Relaxed surfaces of Mo2C (Pbcn)

Miller indices refer to the conventional cell with roughly a = 4.7 Å, b = 6.1 Å, c = 5.2 Å. A slab's termination, or an adsorbate's site, needn't be the most stable one. Unless it was free, the lattice is the bulk crystal's, which may come from another functional.

A (111) slab with H added as an adsorbate (12 C, 1 H and 24 Mo atoms), relaxed in r2SCAN with the first 23 atoms held:
37
Lattice="7.032 0 0 3.1698 6.9919 0 0 0 23.4035" pbc="T T F"
Mo 3.598 4.333 6.281
C 9.193 5.602 6.841
C 7.621 1.869 6.879
Mo 7.817 3.975 6.853
Mo 5.587 2.033 7.056
Mo 2.622 1.797 7.381
C 5.739 6.743 7.642
Mo 3.651 6.905 7.673
C 4.093 3.285 7.83
Mo 7.791 6.671 8.016
Mo 5.623 4.731 8.22
Mo 2.606 4.418 8.822
Mo 7.513 2.573 9.074
Mo 4.625 2.273 9.584
Mo 2.408 0.355 9.797
C 4.505 0.203 10.035
C 6.046 3.769 10.04
Mo 6.599 0.045 10.242
Mo 7.465 5.195 10.661
C 0.986 1.472 10.864
C 2.527 5.038 10.868
Mo 4.624 4.886 11.107
Mo 2.407 2.968 11.319
Mo 6.563 2.674 11.826
Mo 4.428 0.808 12.092
Mo 1.407 0.5 12.658
Mo 9.442 5.548 12.901
C 2.931 1.959 13.047
Mo 6.555 5.343 13.238
C 4.464 5.486 13.253
Mo 4.436 3.438 13.495
Mo 1.456 3.178 13.916
Mo 6.203 1.251 14.033
C 6.464 3.372 14.007
C 8.042 6.61 14.068
Mo 3.381 0.937 14.627
H 2.166 2.258 15.41

A (111) slab with H added as an adsorbate (12 C, 1 H and 24 Mo atoms), relaxed in r2SCAN with the first 23 atoms held:
37
Lattice="7.032 0 0 3.1698 6.9919 0 0 0 23.4035" pbc="T T F"
Mo 3.598 4.333 6.281
C 9.193 5.602 6.841
C 7.621 1.869 6.879
Mo 7.817 3.975 6.853
Mo 5.587 2.033 7.056
Mo 2.622 1.797 7.381
C 5.739 6.743 7.642
Mo 3.651 6.905 7.673
C 4.093 3.285 7.83
Mo 7.791 6.671 8.016
Mo 5.623 4.731 8.22
Mo 2.606 4.418 8.822
Mo 7.513 2.573 9.074
Mo 4.625 2.273 9.584
Mo 2.408 0.355 9.797
C 4.505 0.203 10.035
C 6.046 3.769 10.04
Mo 6.599 0.045 10.242
Mo 7.465 5.195 10.661
C 0.986 1.472 10.864
C 2.527 5.038 10.868
Mo 4.624 4.886 11.107
Mo 2.407 2.968 11.319
Mo 6.553 2.691 11.839
Mo 4.404 0.859 12.075
Mo 1.388 0.523 12.675
Mo 9.422 5.54 12.887
C 2.913 1.939 13.117
C 4.426 5.481 13.207
Mo 6.497 5.357 13.336
Mo 4.403 3.442 13.494
Mo 8.481 3.224 13.859
C 6.434 3.381 14.043
C 8.092 6.689 13.985
Mo 6.251 1.291 14.056
Mo 3.393 0.789 14.65
H 6.025 6.07 15.1

A (111) slab with N added as an adsorbate (12 C, 24 Mo and 1 N atoms), relaxed in r2SCAN with the first 23 atoms held:
37
Lattice="7.032 0 0 3.1698 6.9919 0 0 0 23.4035" pbc="T T F"
Mo 3.598 4.333 6.281
C 9.193 5.602 6.841
C 7.621 1.869 6.879
Mo 7.817 3.975 6.853
Mo 5.587 2.033 7.056
Mo 2.622 1.797 7.381
C 5.739 6.743 7.642
Mo 3.651 6.905 7.673
C 4.093 3.285 7.83
Mo 7.791 6.671 8.016
Mo 5.623 4.731 8.22
Mo 2.606 4.418 8.822
Mo 7.513 2.573 9.074
Mo 4.625 2.273 9.584
Mo 2.408 0.355 9.797
C 4.505 0.203 10.035
C 6.046 3.769 10.04
Mo 6.599 0.045 10.242
Mo 7.465 5.195 10.661
C 0.986 1.472 10.864
C 2.527 5.038 10.868
Mo 4.624 4.886 11.107
Mo 2.407 2.968 11.319
Mo 6.534 2.663 11.829
Mo 4.465 0.81 12.077
Mo 1.363 0.505 12.69
Mo 9.429 5.628 12.881
C 3.013 1.943 12.98
Mo 6.562 5.312 13.233
C 4.457 5.455 13.234
Mo 4.405 3.431 13.553
Mo 1.415 3.074 13.863
C 6.413 3.359 13.98
C 8.005 6.694 14.071
Mo 6.307 1.236 14.234
Mo 3.268 0.916 14.606
N 1.212 1.146 14.791

A (112) slab (20 C and 40 Mo atoms), relaxed in r2SCAN:
60
Lattice="7.6768 0 0 1.8697 9.0883 0 0 0 25.1374" pbc="T T F"
Mo 7.438 6.947 7.597
C 1.869 6.404 7.78
Mo 1.277 4.447 7.989
C 5.573 6.272 8.006
Mo 3.991 3.132 8.185
C 6.003 2.583 8.328
Mo 5.623 0.503 8.351
C 1.976 2.523 8.382
Mo 2.008 8.336 8.545
Mo 3.705 5.799 8.705
Mo 6.391 4.575 8.948
Mo 7.809 2.117 9.291
Mo 2.78 0.951 9.502
Mo 6.036 7.356 9.826
Mo 8.742 6.184 9.94
C 4.706 0.298 10.136
C 0.911 0.34 10.151
Mo 2.516 3.636 10.322
Mo 5.134 2.382 10.482
C 6.805 5.63 10.723
C 2.982 5.664 10.667
Mo 8.509 8.958 10.9
Mo 3.494 7.673 11.025
Mo 4.892 5.144 11.47
Mo 7.529 3.841 11.553
Mo 1.309 1.361 11.938
Mo 3.979 0.15 12.108
C 1.792 3.396 12.295
C 5.625 3.373 12.308
Mo 7.315 6.666 12.5
Mo 2.232 5.411 12.637
C 3.922 8.703 12.829
C 7.754 8.681 12.842
Mo 3.698 2.838 13.03
Mo 6.367 1.627 13.199
Mo 2.018 8.235 13.584
Mo 4.655 6.933 13.668
Mo 6.052 4.403 14.113
Mo 1.038 3.119 14.237
C 2.742 6.446 14.415
C 6.564 6.412 14.47
Mo 2.543 0.606 14.655
Mo 7.031 8.441 14.816
C 6.766 2.648 14.987
C 2.97 2.69 15.001
Mo 8.481 5.893 15.197
Mo 3.511 4.721 15.312
Mo 4.897 2.037 15.636
Mo 7.545 0.872 15.846
Mo 3.155 7.501 16.19
Mo 5.842 6.278 16.432
Mo 7.539 3.74 16.592
C 1.673 0.405 16.809
C 5.701 0.466 16.755
Mo 2.054 2.485 16.786
Mo 5.555 8.945 16.953
C 3.973 5.804 17.131
Mo 8.269 7.63 17.148
C 7.678 5.673 17.358
Mo 2.109 5.13 17.54

A (121) slab (20 C and 40 Mo atoms), relaxed in r2SCAN with the first 24 atoms held:
60
Lattice="7.032 0 0 -0.6924 9.2527 0 0 0 25.0983" pbc="T T F"
C 4.135 3.481 10.941
C 2.204 5.772 10.916
Mo 2.402 0.022 11.888
Mo 0.499 2.38 11.893
Mo 5.6 4.672 11.868
Mo 3.641 6.983 11.913
C 5.72 6.784 12.086
C 3.789 9.075 12.06
Mo 5.869 8.876 12.233
Mo 4.602 1.935 12.278
Mo 2.671 4.227 12.253
Mo 0.768 6.585 12.258
C 0.966 0.834 13.23
C 6.066 3.126 13.205
Mo 2.43 2.025 14.157
Mo 0.471 4.337 14.202
Mo 5.572 6.628 14.177
Mo 3.668 8.986 14.182
C 0.619 6.429 14.35
C 2.55 4.138 14.375
Mo 6.533 1.58 14.542
Mo 4.63 3.938 14.547
Mo 2.699 6.23 14.522
Mo 0.74 8.541 14.567
C 5.733 2.803 7.319
C 3.768 5.115 7.271
Mo -0.059 7.857 7.442
Mo 5.436 0.776 7.531
Mo 1.717 5.128 7.507
Mo 3.602 3.002 7.568
Mo 2.669 0.279 7.747
Mo 0.762 2.617 7.746
Mo 5.771 4.826 7.751
Mo 3.797 7.161 7.854
C 0.234 6.15 8.521
C 5.353 8.37 8.571
Mo 1.77 7.305 9.543
Mo 0.45 0.372 9.627
Mo 5.567 2.68 9.588
Mo 3.663 5.02 9.57
C 2.556 0.174 9.771
C 0.635 2.483 9.762
Mo 5.84 6.845 9.932
Mo 2.725 2.275 9.976
Mo 0.75 4.592 9.958
Mo 3.946 9.217 9.96
C 2.938 0.461 15.52
C 4.101 7.46 15.54
Mo 4.421 1.72 16.406
Mo 5.602 8.596 16.445
Mo 2.424 3.897 16.455
Mo 0.528 6.277 16.536
Mo 1.455 1.388 16.595
Mo 6.561 3.552 16.646
Mo 4.68 5.893 16.716
Mo 2.581 8.163 16.702
C 6.433 1.452 16.814
C 4.472 3.767 16.791
C 0.973 4.664 17.558
C 6.028 7.061 17.582

A (212) slab (28 C and 56 Mo atoms), relaxed in r2SCAN:
84
Lattice="7.032 0 0 3.1698 12.6022 0 0 0 26.4398" pbc="T T F"
C 3.783 8.124 7.567
C 7.222 9.669 7.628
Mo 8.792 8.305 7.663
Mo 3.596 3.592 7.878
Mo 5.762 8.183 7.972
C 2.163 4.938 8.167
Mo 8.51 11.189 8.269
Mo 7.805 3.365 8.55
Mo 3.685 6.348 8.698
C 5.77 6.25 8.688
Mo 5.945 10.835 8.854
C 0.621 1.337 9.004
Mo 5.606 1.445 9.136
Mo 7.816 6.263 9.071
Mo 3.691 9.351 9.354
Mo 2.641 1.395 9.547
C 4.145 2.903 9.616
Mo 5.62 4.429 9.699
Mo 7.766 9.142 9.888
C 9.226 10.691 10.058
Mo 3.65 12.247 10.225
Mo 2.611 4.222 10.353
C 5.714 12.135 10.497
Mo 5.591 7.332 10.659
Mo 7.802 12.128 10.734
C 7.672 7.244 10.913
Mo 7.512 2.529 11.033
Mo 2.728 7.152 11.151
C 4.137 8.738 11.303
Mo 5.582 10.253 11.483
Mo 4.62 2.363 11.594
C 6.053 3.899 11.711
Mo 7.498 5.421 11.949
Mo 2.667 10.076 12.019
C 2.552 5.332 12.169
Mo 2.423 0.576 12.308
Mo 4.637 5.268 12.44
C 4.5 0.499 12.605
Mo 7.528 8.349 12.728
Mo 6.584 0.368 12.823
C 0.961 1.947 13.003
Mo 2.424 3.464 13.155
Mo 4.608 8.166 13.285
C 6.071 9.683 13.437
Mo 7.48 11.262 13.616
Mo 6.536 3.282 13.712
C 9.564 11.131 13.835
Mo 2.395 6.362 14
Mo 4.609 11.055 14.132
C 4.48 6.298 14.271
Mo 4.365 1.555 14.421
Mo 6.566 6.21 14.491
C 8.011 7.732 14.729
Mo 2.412 9.268 14.846
Mo 1.45 1.378 14.956
C 2.895 2.893 15.137
Mo 4.304 4.479 15.288
Mo 6.552 9.101 15.407
C 6.392 4.387 15.527
Mo 9.432 12.105 15.706
Mo 1.441 4.299 15.781
C 4.488 12.098 15.942
Mo 4.421 7.409 16.087
Mo 6.552 11.986 16.215
C 4.838 0.94 16.381
Mo 6.298 2.489 16.551
Mo 8.444 7.202 16.74
C 2.887 8.728 16.824
Mo 4.391 10.236 16.893
Mo 3.341 2.28 17.086
Mo 8.458 10.186 17.304
Mo 6.248 5.367 17.369
C 6.411 10.294 17.436
Mo 1.087 0.796 17.586
Mo 3.347 5.282 17.742
C 8.294 5.38 17.752
Mo 6.259 8.266 17.89
Mo 5.554 0.442 18.171
C 4.869 6.692 18.273
Mo 1.27 3.448 18.468
Mo 3.436 8.039 18.561
C 6.842 1.961 18.812
Mo 5.272 3.325 18.777
C 3.249 3.507 18.872

A (221) slab (24 C and 48 Mo atoms), relaxed in r2SCAN:
72
Lattice="7.6768 0 0 -2.9036 11.0678 0 0 0 26.2653" pbc="T T F"
Mo 2.518 10.399 7.589
C -2.104 9.091 8.504
C 1.944 0.794 8.595
C 5.988 0.905 8.649
Mo -1.44 7.237 8.648
C 1.732 8.932 8.613
Mo -0.168 9.908 8.642
Mo 3.929 1.456 8.738
Mo -2.776 10.972 9.139
Mo 2.505 5.478 9.177
Mo 3.705 8.327 9.161
Mo 1.275 2.611 9.278
Mo 6.388 2.236 10.204
Mo 1.022 7.771 10.161
Mo 2.207 10.546 10.234
Mo -0.159 4.966 10.274
C 5.626 4.147 10.352
C 1.803 4.189 10.498
C -0.906 6.916 10.532
C 2.933 6.916 10.496
Mo 3.727 3.303 10.683
Mo 2.547 0.552 10.79
Mo 4.865 6.018 10.805
Mo -1.64 8.882 10.799
Mo 7.546 0.052 11.924
Mo 3.482 8.388 11.938
Mo 1.082 2.829 11.977
Mo 2.178 5.618 11.983
C 6.809 2.007 12.241
C 3.019 2.051 12.241
C -1.111 10.32 12.279
C 2.738 10.309 12.274
Mo 0.801 9.484 12.541
Mo 4.908 1.182 12.597
Mo 6.058 3.945 12.563
Mo -0.364 6.68 12.562
Mo 2.233 0.732 13.703
Mo 3.489 3.467 13.703
Mo 4.639 6.23 13.668
Mo -1.835 8.996 13.724
C -1.149 5.361 14.025
C 2.737 5.405 14.024
C 0.077 8.16 13.986
C 3.904 8.171 13.992
Mo -0.309 1.794 14.282
Mo 0.788 4.583 14.288
Mo 2.001 7.36 14.341
Mo 3.161 10.092 14.327
Mo 4.682 1.394 15.46
Mo -0.677 6.86 15.475
Mo 0.606 9.598 15.466
Mo 5.819 4.109 15.582
C 2.775 0.497 15.733
C 6.613 0.497 15.77
C 0.066 3.223 15.767
C 3.92 3.265 15.914
Mo 2.029 2.446 15.991
Mo 4.436 7.934 16.031
Mo 3.159 5.176 16.062
Mo -2.056 10.709 16.104
Mo 0.595 4.801 16.987
Mo 7.041 1.934 17.089
Mo 1.742 7.508 17.127
Mo 2.938 10.153 17.104
Mo 5.617 5.956 17.528
Mo 3.31 0.176 17.618
C 3.559 6.507 17.616
Mo -0.866 8.572 17.623
C -0.074 6.618 17.671
C 4.911 9.548 17.653
C 1.07 9.389 17.761
Mo 4.125 8.081 18.677

A (102) slab (20 C and 40 Mo atoms), relaxed in r2SCAN:
60
Lattice="6.0534 0 0 0 10.7852 0 0 0 25.9866" pbc="T T F"
C 0.789 9.393 7.5
C 3.817 0.546 8.156
C 2.267 5.914 8.172
Mo 0.864 7.557 8.338
Mo 5.137 2.175 8.444
Mo 2.414 2.124 8.46
Mo 3.639 7.474 8.519
Mo 2.405 9.902 8.609
Mo 3.677 4.429 8.707
Mo 5.392 10.002 8.655
Mo 0.723 4.662 8.79
C 0.729 2.698 9.52
C 5.341 8.086 9.548
Mo 3.754 0.908 10.434
Mo 5.369 6.164 10.45
Mo 0.72 0.791 10.489
Mo 2.275 6.236 10.464
C 3.775 4.759 10.71
C 2.3 10.163 10.668
Mo 2.216 3.317 10.889
Mo 3.805 8.715 10.882
Mo 5.319 3.302 10.974
Mo 0.738 8.702 10.95
C 5.294 1.418 11.847
C 0.761 6.81 11.841
Mo 0.746 4.942 12.816
Mo 3.753 4.973 12.799
Mo 5.31 10.349 12.793
Mo 2.283 10.369 12.769
C 2.276 3.492 13.004
C 3.777 8.908 12.983
Mo 3.77 2.032 13.218
Mo 0.744 2.052 13.193
Mo 2.3 7.428 13.188
Mo 5.307 7.459 13.17
C 0.759 0.198 14.14
C 5.292 5.591 14.145
Mo 5.316 3.699 15.036
Mo 0.734 9.098 15.012
Mo 2.248 3.685 15.104
Mo 3.837 9.083 15.097
C 3.753 2.237 15.318
C 2.278 7.642 15.276
Mo 5.333 0.825 15.497
Mo 0.685 6.236 15.537
Mo 3.778 6.165 15.523
Mo 2.299 0.708 15.553
C 0.712 4.314 16.438
C 5.324 9.703 16.467
Mo 5.331 7.738 17.196
Mo 0.662 2.398 17.332
Mo 2.376 7.971 17.28
Mo 3.648 2.499 17.377
Mo 2.414 4.926 17.468
Mo 0.916 10.226 17.543
Mo 3.639 10.276 17.527
Mo 5.189 4.843 17.649
C 2.236 1.07 17.831
C 3.786 6.486 17.814
C 5.264 3.008 18.487

A (100) slab (12 C and 24 Mo atoms), relaxed in r2SCAN:
36
Lattice="5.2114 0 0 0 6.0534 0 0 0 28.7437" pbc="T T F"
C 3.841 0.715 7.578
Mo 4.77 2.211 8.535
Mo 2.183 0.584 8.627
Mo 2.069 3.907 8.594
Mo 4.863 5.344 8.564
C 1.349 2.274 9.573
C 3.901 3.778 9.58
Mo 0.41 0.767 10.806
Mo 3.041 2.271 10.823
Mo 0.411 3.772 10.848
Mo 3.033 5.303 10.8
C 3.917 0.751 12.022
C 1.303 5.302 12.018
Mo 4.81 2.315 13.145
Mo 2.188 0.733 13.198
Mo 2.194 3.747 13.156
Mo 4.799 5.322 13.209
C 1.304 2.284 14.373
C 3.908 3.77 14.371
Mo 0.412 0.731 15.535
Mo 3.024 5.32 15.546
Mo 3.018 2.306 15.587
Mo 0.402 3.738 15.599
C 3.908 0.752 16.726
C 1.295 5.303 16.721
Mo 2.178 0.751 17.944
Mo 4.8 2.282 17.896
Mo 2.17 3.782 17.92
Mo 4.801 5.287 17.937
C 1.31 2.276 19.164
C 3.862 3.78 19.17
Mo 3.028 5.469 20.116
Mo 0.348 0.71 20.179
Mo 3.142 2.146 20.15
Mo 0.442 3.842 20.209
C 1.37 5.339 21.165

A (212) slab (28 C and 56 Mo atoms), relaxed in r2SCAN:
84
Lattice="7.032 0 0 3.1698 12.6022 0 0 0 27.321" pbc="T T F"
Mo 3.512 9.354 7.483
C 9.201 10.819 7.749
Mo 7.87 9.154 8.156
C 5.7 12.135 8.438
Mo 3.676 12.147 8.46
C 7.65 7.124 8.697
Mo 7.695 11.907 8.749
Mo 5.612 7.337 8.809
Mo 7.366 2.498 9.147
Mo 2.637 7.176 9.207
C 4.107 8.707 9.232
Mo 5.623 10.18 9.338
C 6.042 4.017 9.376
Mo 4.693 2.451 9.824
C 2.587 5.252 9.936
Mo 7.536 5.42 9.925
Mo 2.663 10.116 9.939
Mo 2.421 0.521 10.289
Mo 4.633 5.272 10.326
C 4.481 0.461 10.486
Mo 6.564 0.361 10.711
Mo 7.518 8.313 10.66
C 0.955 1.943 10.941
Mo 2.446 3.451 10.986
Mo 4.629 8.162 11.212
C 6.057 9.709 11.321
Mo 7.513 11.233 11.539
Mo 6.503 3.317 11.6
C 9.588 11.154 11.799
Mo 2.407 6.362 11.903
Mo 4.644 11.115 12.052
C 4.495 6.271 12.173
Mo 4.344 1.546 12.339
Mo 6.58 6.187 12.42
C 8 7.75 12.629
Mo 2.424 9.264 12.747
Mo 1.421 1.399 12.925
C 2.894 2.916 12.974
Mo 4.331 4.453 13.204
Mo 6.537 9.128 13.302
C 6.417 4.353 13.451
Mo 9.416 12.153 13.634
Mo 1.478 4.322 13.687
C 4.478 12.121 13.87
Mo 4.357 7.347 14.019
Mo 6.563 12.022 14.117
C 4.831 0.957 14.347
Mo 6.304 2.473 14.396
Mo 8.471 7.211 14.574
C 2.894 8.725 14.692
Mo 4.314 10.288 14.901
Mo 3.38 2.327 14.982
C 6.399 10.204 15.148
Mo 6.25 5.36 15.269
Mo 8.487 10.113 15.418
C 8.338 5.32 15.522
Mo 1.221 0.555 15.721
Mo 3.381 5.242 15.782
C 4.837 6.766 16
Mo 6.266 8.312 16.109
Mo 5.278 0.421 16.335
C 6.769 1.93 16.38
Mo 1.16 3.511 16.61
Mo 3.376 8.162 16.661
C 3.243 3.412 16.835
Mo 5.303 3.351 17.031
Mo 6.261 11.203 16.995
Mo 8.231 6.358 17.382
Mo 3.358 11.055 17.396
C 8.308 11.223 17.385
Mo 3.031 1.422 17.497
C 4.853 12.458 17.945
Mo 5.271 6.295 17.983
C 6.787 7.767 18.089
Mo 8.257 9.299 18.114
Mo 0.358 1.375 18.174
Mo 5.283 9.137 18.512
Mo 3.199 4.568 18.572
C 3.245 9.351 18.624
C 5.194 4.34 18.883
Mo 7.219 4.327 18.861
Mo 3.025 7.32 19.165
C 1.693 5.656 19.572
Mo 7.382 7.121 19.838

A (123) slab (32 C and 64 Mo atoms), relaxed in r2SCAN with the first 32 atoms held:
96
Lattice="9.2786 0 0 0.8554 11.1836 0 0 0 26.0781" pbc="T T F"
C 9.265 2.395 11.215
C 4.818 5.21 11.231
Mo 0.84 0.514 11.612
Mo 5.735 3.324 11.583
Mo 1.289 6.139 11.599
Mo 6.142 8.882 11.596
C 8.492 6.085 11.933
C 4.045 8.901 11.948
Mo 5.946 0.478 12.298
Mo 1.563 3.288 12.269
Mo 6.394 6.104 12.285
Mo 1.969 8.847 12.282
C 2.416 1.408 12.666
C 7.718 9.776 12.65
Mo 8.165 2.337 13.034
Mo 3.74 5.08 13.031
Mo 8.571 7.895 13.047
Mo 4.188 10.705 13.019
C 6.089 2.283 13.368
C 1.642 5.098 13.384
Mo 3.992 2.301 13.72
Mo 8.845 5.044 13.717
Mo 4.399 7.86 13.733
Mo 9.294 10.669 13.705
C 5.316 5.973 14.086
C 0.869 8.789 14.101
Mo 1.337 1.277 14.467
Mo 6.169 4.093 14.482
Mo 1.786 6.903 14.454
Mo 6.618 9.718 14.47
C 8.519 1.296 14.819
C 4.543 9.664 14.803
Mo 7.518 6.51 7.424
C 5.584 6.397 7.538
Mo 3.08 8.983 7.516
C 1.085 9.374 7.556
Mo 3.623 6.523 8.064
Mo 8.489 8.779 8.116
Mo 7.847 3.292 8.207
C 4.806 9.958 8.185
Mo 3.032 0.664 8.313
C 8.882 1.605 8.303
Mo 1.346 11.02 8.746
Mo 5.576 8.145 8.788
C 3.14 2.649 8.873
Mo 5.239 2.693 8.912
Mo 0.777 5.191 8.922
C 7.981 5.27 8.933
Mo 1.101 2.597 9.43
Mo 5.89 5.234 9.38
Mo 1.488 8.14 9.367
Mo 6.276 10.841 9.447
C 2.381 6.198 9.733
C 7.237 9.037 9.768
Mo 7.727 1.481 10.147
Mo 8.106 7.092 10.129
Mo 3.25 4.297 10.166
Mo 3.689 9.953 10.176
C 5.626 1.505 10.482
C 1.594 9.893 10.497
Mo 3.514 1.457 10.825
Mo 8.333 4.283 10.844
Mo 3.949 7.09 10.848
Mo 8.788 9.921 10.851
Mo 6.903 6.893 15.142
Mo 6.449 1.259 15.189
Mo 2.063 4.051 15.153
Mo 2.457 9.67 15.158
C 2.923 2.149 15.516
C 7.748 4.979 15.517
Mo 8.68 3.087 15.919
Mo 4.222 5.924 15.907
Mo 9.107 8.723 15.928
Mo 3.768 0.294 15.987
C 2.104 5.864 16.26
C 7.012 8.693 16.298
Mo 4.516 3.072 16.571
Mo 9.273 5.907 16.584
Mo 4.89 8.614 16.569
Mo 8.814 0.302 16.658
C 1.333 9.628 17.082
Mo 7.131 10.622 17.096
C 5.245 1.234 17.188
Mo 1.726 2.214 17.211
Mo 2.272 7.736 17.218
Mo 6.618 4.823 17.27
Mo 7.024 2.173 17.75
Mo 2.479 4.689 17.84
Mo 3.049 10.382 17.787
C 9.072 1.983 17.938
C 4.583 4.761 17.858
Mo 7.204 7.443 17.939
C 8.147 5.748 18.438
Mo 4.735 6.782 18.438
C 3.75 8.606 18.435
Mo 9.206 4.031 18.496
